Relaxed structures from a DFT study of a free-standing (001) film of 10 cation layers cut from brookite (Pbca) TiO2; indexed on a 9.2 × 5.4 × 5.1 Å cell, bare

They can include metastable forms, forms that only their symmetry keeps from distorting, and reference structures, such as a clean host or a free molecule. Many lattices were held, and may come from another functional. Learned potentials proposed many of the starting structures, and made any amorphous part.

A film (80 O and 40 Ti atoms), relaxed in r2SCAN+rVV10:
120
Lattice="5.4414 0 0 0 9.1668 0 0 0 39.7" pbc="T T F"
O 0.844 1.767 7.003
O 3.565 2.838 7.003
O 4.957 6.557 7.406
O 2.236 7.213 7.405
Ti 4.674 1.631 7.79
Ti 1.953 2.973 7.79
O 3.829 0.124 8.417
O 1.108 4.48 8.419
Ti 1.044 6.358 8.425
Ti 3.764 7.413 8.424
O 4.871 2.23 9.457
O 2.151 2.375 9.456
O 2.767 6.497 9.735
O 0.047 7.276 9.735
Ti 3.279 1.103 10.435
Ti 0.557 3.505 10.433
O 4.668 4.676 10.549
O 1.95 9.097 10.553
O 4.669 0.127 11.218
O 1.947 4.48 11.218
Ti 3.414 5.742 11.37
Ti 0.693 8.031 11.369
O 3.295 2.096 12.004
O 0.575 2.51 12.002
O 4.826 6.712 12.34
O 2.106 7.062 12.34
Ti 4.922 1.16 12.913
Ti 2.199 3.445 12.912
O 3.54 4.691 13.097
O 0.821 9.082 13.098
O 3.539 0.092 13.789
O 0.819 4.515 13.789
Ti 4.917 5.811 13.993
Ti 2.196 7.961 13.994
O 4.84 2.125 14.55
O 2.12 2.485 14.553
O 3.331 6.706 14.904
O 0.61 7.066 14.906
Ti 3.227 1.182 15.442
Ti 0.505 3.426 15.444
O 4.623 4.687 15.665
O 1.902 9.089 15.665
O 4.627 0.1 16.35
O 1.907 4.508 16.351
Ti 3.246 5.772 16.582
Ti 0.525 8.004 16.58
O 3.319 2.12 17.11
O 0.599 2.485 17.108
O 4.846 6.707 17.471
O 2.126 7.07 17.468
Ti 4.924 1.195 17.999
Ti 2.203 3.412 17.997
O 3.537 4.685 18.228
O 0.816 9.089 18.228
O 3.537 0.102 18.911
O 0.817 4.505 18.911
Ti 4.93 5.778 19.138
Ti 2.208 7.995 19.14
O 4.841 2.126 19.667
O 2.121 2.485 19.67
O 3.325 6.707 20.03
O 0.606 7.066 20.033
Ti 3.238 1.197 20.56
Ti 0.517 3.413 20.562
O 4.63 4.686 20.789
O 1.909 9.09 20.789
O 4.631 0.102 21.472
O 1.91 4.507 21.472
Ti 3.244 5.78 21.703
Ti 0.523 7.997 21.701
O 3.32 2.122 22.232
O 0.6 2.484 22.229
O 4.847 6.707 22.592
O 2.127 7.071 22.59
Ti 4.922 1.188 23.119
Ti 2.201 3.419 23.117
O 3.54 4.683 23.349
O 0.819 9.091 23.35
O 3.544 0.103 24.035
O 0.824 4.505 24.035
Ti 4.942 5.765 24.256
Ti 2.22 8.009 24.258
O 4.836 2.125 24.794
O 2.116 2.485 24.795
O 3.327 6.706 25.147
O 0.607 7.066 25.15
Ti 3.251 1.23 25.706
Ti 0.53 3.38 25.707
O 4.628 4.676 25.911
O 1.907 9.099 25.911
O 4.626 0.109 26.602
O 1.907 4.499 26.603
Ti 3.248 5.745 26.788
Ti 0.526 8.031 26.787
O 3.341 2.128 27.36
O 0.621 2.478 27.359
O 4.872 6.681 27.698
O 2.153 7.095 27.695
Ti 4.754 1.159 28.33
Ti 2.033 3.448 28.33
O 3.5 4.71 28.482
O 0.779 9.064 28.482
O 3.498 0.094 29.148
O 0.779 4.515 29.15
Ti 4.89 5.686 29.266
Ti 2.169 8.087 29.265
O 5.401 1.914 29.965
O 2.68 2.694 29.965
O 3.297 6.815 30.243
O 0.577 6.959 30.243
Ti 1.684 1.776 31.275
Ti 4.405 2.83 31.276
O 4.339 4.708 31.283
O 1.619 9.065 31.281
Ti 3.494 6.216 31.91
Ti 0.773 7.558 31.909
O 3.213 1.974 32.294
O 0.492 2.631 32.294
O 1.883 6.352 32.697
O 4.603 7.423 32.696

A film (80 O and 40 Ti atoms), relaxed in r2SCAN+rVV10:
120
Lattice="5.4414 0 0 0 9.1668 0 0 0 39.7" pbc="T T F"
O 0.854 1.758 6.992
O 3.575 2.825 6.991
O 4.969 6.548 7.396
O 2.248 7.202 7.396
Ti 4.685 1.62 7.78
Ti 1.964 2.963 7.779
O 3.84 0.113 8.407
O 1.12 4.471 8.408
Ti 1.056 6.348 8.415
Ti 3.777 7.402 8.415
O 4.881 2.22 9.446
O 2.161 2.364 9.446
O 2.779 6.486 9.726
O 0.058 7.264 9.726
Ti 3.288 1.092 10.426
Ti 0.567 3.493 10.424
O 4.677 4.664 10.541
O 1.959 9.086 10.544
O 4.677 0.115 11.209
O 1.956 4.469 11.209
Ti 3.423 5.731 11.361
Ti 0.702 8.02 11.361
O 3.303 2.084 11.996
O 0.583 2.498 11.993
O 4.834 6.701 12.333
O 2.113 7.051 12.332
Ti 4.929 1.149 12.904
Ti 2.206 3.434 12.904
O 3.548 4.68 13.089
O 0.828 9.07 13.09
O 3.546 0.08 13.781
O 0.825 4.504 13.781
Ti 4.923 5.8 13.986
Ti 2.202 7.949 13.986
O 4.848 2.113 14.542
O 2.128 2.474 14.545
O 3.337 6.694 14.897
O 0.617 7.055 14.899
Ti 3.234 1.169 15.433
Ti 0.512 3.416 15.435
O 4.629 4.674 15.658
O 1.909 9.077 15.658
O 4.633 0.088 16.343
O 1.912 4.497 16.344
Ti 3.25 5.76 16.575
Ti 0.529 7.993 16.573
O 3.326 2.108 17.104
O 0.606 2.473 17.101
O 4.852 6.695 17.464
O 2.132 7.059 17.462
Ti 4.93 1.186 17.994
Ti 2.209 3.396 17.992
O 3.541 4.673 18.221
O 0.82 9.077 18.221
O 3.54 0.09 18.907
O 0.82 4.492 18.906
Ti 4.929 5.766 19.132
Ti 2.208 7.982 19.134
O 4.85 2.113 19.662
O 2.131 2.473 19.664
O 3.327 6.694 20.023
O 0.607 7.054 20.025
Ti 3.246 1.175 20.552
Ti 0.525 3.41 20.554
O 4.633 4.674 20.785
O 1.912 9.077 20.785
O 4.632 0.092 21.466
O 1.912 4.492 21.466
Ti 3.233 5.766 21.695
Ti 0.512 7.986 21.694
O 3.335 2.111 22.231
O 0.616 2.469 22.228
O 4.839 6.698 22.59
O 2.119 7.054 22.587
Ti 4.935 1.201 23.127
Ti 2.213 3.381 23.126
O 3.537 4.674 23.344
O 0.816 9.075 23.344
O 3.539 0.085 24.032
O 0.818 4.497 24.031
Ti 4.9 5.759 24.258
Ti 2.179 7.99 24.259
O 4.867 2.107 24.789
O 2.148 2.478 24.792
O 3.311 6.694 25.151
O 0.591 7.053 25.153
Ti 3.251 1.133 25.665
Ti 0.529 3.452 25.667
O 4.624 4.674 25.902
O 1.902 9.077 25.9
O 4.621 0.09 26.609
O 1.902 4.493 26.61
Ti 3.193 5.82 26.837
Ti 0.472 7.932 26.835
O 3.345 2.089 27.377
O 0.626 2.492 27.375
O 4.801 6.691 27.723
O 2.081 7.061 27.721
Ti 4.955 1.255 28.246
Ti 2.235 3.328 28.246
O 3.561 4.64 28.439
O 0.841 9.111 28.437
O 3.604 0.005 29.209
O 0.882 4.579 29.208
Ti 4.745 5.692 29.464
Ti 2.024 8.061 29.465
O 4.925 2.085 29.935
O 2.205 2.502 29.938
O 3.109 6.613 30.251
O 0.389 7.138 30.253
Ti 3.453 0.983 30.744
Ti 0.731 3.604 30.745
O 4.607 4.627 31.017
O 1.885 9.128 31.014
O 4.587 0.229 31.924
O 1.867 4.357 31.924
Ti 2.94 5.941 31.971
Ti 0.219 7.811 31.972
O 4.476 6.689 32.709
O 1.756 7.065 32.707

A film (80 O and 40 Ti atoms), relaxed in r2SCAN+rVV10:
120
Lattice="5.4414 0 0 0 9.1668 0 0 0 39.7" pbc="T T F"
O 3.688 2.103 6.992
O 0.968 2.479 6.99
Ti 5.225 1.357 7.727
Ti 2.504 3.227 7.728
O 3.576 4.811 7.776
O 0.857 8.939 7.775
O 3.558 0.041 8.684
O 0.836 4.542 8.681
Ti 4.712 5.565 8.954
Ti 1.991 8.186 8.955
O 5.055 2.031 9.445
O 2.334 2.555 9.448
O 3.238 6.667 9.76
O 0.519 7.083 9.764
Ti 3.419 1.108 10.234
Ti 0.698 3.477 10.235
O 4.562 4.59 10.49
O 1.839 9.164 10.49
O 4.602 0.057 11.261
O 1.882 4.529 11.259
Ti 3.208 5.84 11.452
Ti 0.488 7.913 11.453
O 3.363 2.108 11.977
O 0.643 2.477 11.974
O 4.817 6.677 12.324
O 2.098 7.078 12.322
Ti 4.971 1.237 12.862
Ti 2.25 3.348 12.861
O 3.542 4.676 13.088
O 0.822 9.078 13.089
O 3.542 0.091 13.797
O 0.82 4.494 13.795
Ti 4.914 5.717 14.031
Ti 2.192 8.035 14.032
O 4.854 2.115 14.544
O 2.134 2.474 14.547
O 3.296 6.69 14.904
O 0.577 7.061 14.908
Ti 3.265 1.178 15.437
Ti 0.544 3.41 15.438
O 4.626 4.671 15.666
O 1.905 9.083 15.665
O 4.627 0.093 16.352
O 1.907 4.495 16.352
Ti 3.229 5.786 16.57
Ti 0.508 7.969 16.569
O 3.327 2.115 17.109
O 0.607 2.47 17.106
O 4.829 6.699 17.468
O 2.109 7.057 17.465
Ti 4.935 1.186 18.003
Ti 2.213 3.399 18.001
O 3.533 4.676 18.229
O 0.812 9.077 18.23
O 3.532 0.092 18.911
O 0.811 4.494 18.91
Ti 4.916 5.759 19.141
Ti 2.195 7.993 19.143
O 4.843 2.115 19.669
O 2.123 2.475 19.672
O 3.314 6.696 20.028
O 0.594 7.055 20.031
Ti 3.242 1.177 20.558
Ti 0.521 3.411 20.559
O 4.626 4.677 20.79
O 1.905 9.078 20.79
O 4.625 0.094 21.471
O 1.904 4.494 21.471
Ti 3.223 5.772 21.699
Ti 0.502 7.984 21.697
O 3.328 2.113 22.235
O 0.608 2.472 22.232
O 4.83 6.701 22.594
O 2.11 7.055 22.591
Ti 4.93 1.202 23.132
Ti 2.209 3.384 23.131
O 3.531 4.676 23.348
O 0.81 9.078 23.348
O 3.533 0.087 24.035
O 0.812 4.5 24.035
Ti 4.894 5.76 24.262
Ti 2.173 7.993 24.263
O 4.861 2.11 24.793
O 2.141 2.481 24.796
O 3.304 6.697 25.154
O 0.584 7.055 25.156
Ti 3.246 1.136 25.668
Ti 0.524 3.454 25.67
O 4.618 4.677 25.905
O 1.896 9.08 25.903
O 4.616 0.093 26.612
O 1.896 4.496 26.612
Ti 3.187 5.823 26.839
Ti 0.467 7.935 26.838
O 3.34 2.092 27.379
O 0.62 2.495 27.377
O 4.795 6.694 27.726
O 2.075 7.064 27.723
Ti 4.95 1.258 28.248
Ti 2.23 3.332 28.248
O 3.556 4.642 28.441
O 0.836 9.115 28.439
O 3.6 0.008 29.211
O 0.877 4.582 29.21
Ti 4.741 5.695 29.466
Ti 2.019 8.064 29.466
O 4.92 2.089 29.936
O 2.2 2.504 29.94
O 3.104 6.617 30.252
O 0.384 7.141 30.255
Ti 3.448 0.986 30.746
Ti 0.726 3.607 30.746
O 4.602 4.63 31.02
O 1.88 9.131 31.016
O 4.582 0.232 31.925
O 1.862 4.361 31.924
Ti 2.936 5.945 31.972
Ti 0.215 7.815 31.974
O 4.471 6.693 32.71
O 1.752 7.069 32.708

A film (80 O and 40 Ti atoms), relaxed in r2SCAN+rVV10:
120
Lattice="5.4414 0 0 0 9.1668 0 0 0 39.9" pbc="T T F"
O 1.48 3.262 6.986
O 1.743 6.65 7.524
Ti 2.103 4.864 7.721
O 1.027 0.229 7.902
O 3.906 4.91 7.929
Ti 0.942 1.996 8.232
Ti 1.897 8.038 8.786
O 3.527 9.048 8.756
O 0.972 4.642 9.133
Ti 4.765 5.718 9.335
O 4.973 2.218 9.453
O 2.102 2.321 9.608
O 0.43 7.203 9.839
O 3.218 6.561 10.024
Ti 3.454 0.955 10.164
O 1.931 9.013 10.642
Ti 0.606 3.391 10.678
O 4.608 4.609 10.81
O 4.658 0.109 11.357
O 1.937 4.445 11.509
Ti 0.635 8.064 11.596
Ti 3.23 5.826 11.764
O 3.378 2.105 12.178
O 0.643 2.435 12.24
O 4.839 6.698 12.521
O 2.077 7.047 12.569
Ti 4.832 1.169 13.086
Ti 2.322 3.305 13.083
O 0.802 9.071 13.267
O 3.564 4.675 13.359
O 3.528 0.079 13.994
O 0.829 4.499 14.009
Ti 4.955 5.766 14.194
Ti 2.158 8.011 14.271
O 4.831 2.116 14.742
O 2.127 2.463 14.78
O 3.308 6.712 15.111
O 0.59 7.077 15.133
Ti 0.523 3.433 15.624
Ti 3.255 1.197 15.678
O 4.636 4.691 15.884
O 1.902 9.089 15.878
O 4.629 0.104 16.566
O 1.91 4.506 16.558
Ti 3.243 5.781 16.765
Ti 0.508 7.986 16.813
O 3.324 2.123 17.326
O 0.603 2.483 17.315
O 4.83 6.712 17.687
O 2.118 7.068 17.68
Ti 4.943 1.213 18.213
Ti 2.196 3.425 18.212
O 3.532 4.685 18.439
O 0.816 9.089 18.445
O 3.535 0.103 19.123
O 0.811 4.505 19.121
Ti 4.912 5.77 19.358
Ti 2.207 7.995 19.35
O 4.844 2.127 19.881
O 2.121 2.484 19.881
O 3.319 6.704 20.243
O 0.598 7.062 20.241
Ti 3.237 1.185 20.762
Ti 0.523 3.419 20.776
O 4.627 4.685 21.003
O 1.906 9.087 21.002
O 4.625 0.102 21.68
O 1.906 4.502 21.682
Ti 3.225 5.778 21.916
Ti 0.503 7.995 21.904
O 3.329 2.122 22.444
O 0.61 2.479 22.443
O 4.831 6.709 22.805
O 2.11 7.062 22.802
Ti 4.927 1.207 23.34
Ti 2.211 3.389 23.341
O 3.532 4.684 23.56
O 0.81 9.085 23.558
O 3.533 0.095 24.243
O 0.812 4.506 24.243
Ti 4.897 5.769 24.471
Ti 2.172 8.001 24.472
O 4.861 2.117 25.001
O 2.142 2.488 25.005
O 3.305 6.705 25.362
O 0.586 7.062 25.365
Ti 3.246 1.143 25.877
Ti 0.523 3.461 25.877
O 4.618 4.685 26.114
O 1.897 9.087 26.112
O 4.616 0.1 26.818
O 1.896 4.503 26.82
Ti 3.188 5.829 27.045
Ti 0.467 7.942 27.046
O 3.341 2.1 27.586
O 0.622 2.501 27.583
O 4.796 6.702 27.933
O 2.076 7.071 27.93
Ti 4.951 1.266 28.455
Ti 2.23 3.339 28.454
O 3.557 4.649 28.648
O 0.836 9.121 28.646
O 3.6 0.014 29.416
O 0.878 4.589 29.416
Ti 4.741 5.702 29.672
Ti 2.02 8.07 29.672
O 4.92 2.096 30.142
O 2.2 2.511 30.145
O 3.105 6.623 30.459
O 0.385 7.148 30.461
Ti 3.448 0.992 30.951
Ti 0.727 3.614 30.952
O 4.604 4.636 31.226
O 1.881 9.138 31.222
O 4.583 0.239 32.129
O 1.864 4.367 32.129
Ti 2.938 5.951 32.179
Ti 0.217 7.822 32.179
O 4.474 6.7 32.914
O 1.754 7.075 32.913
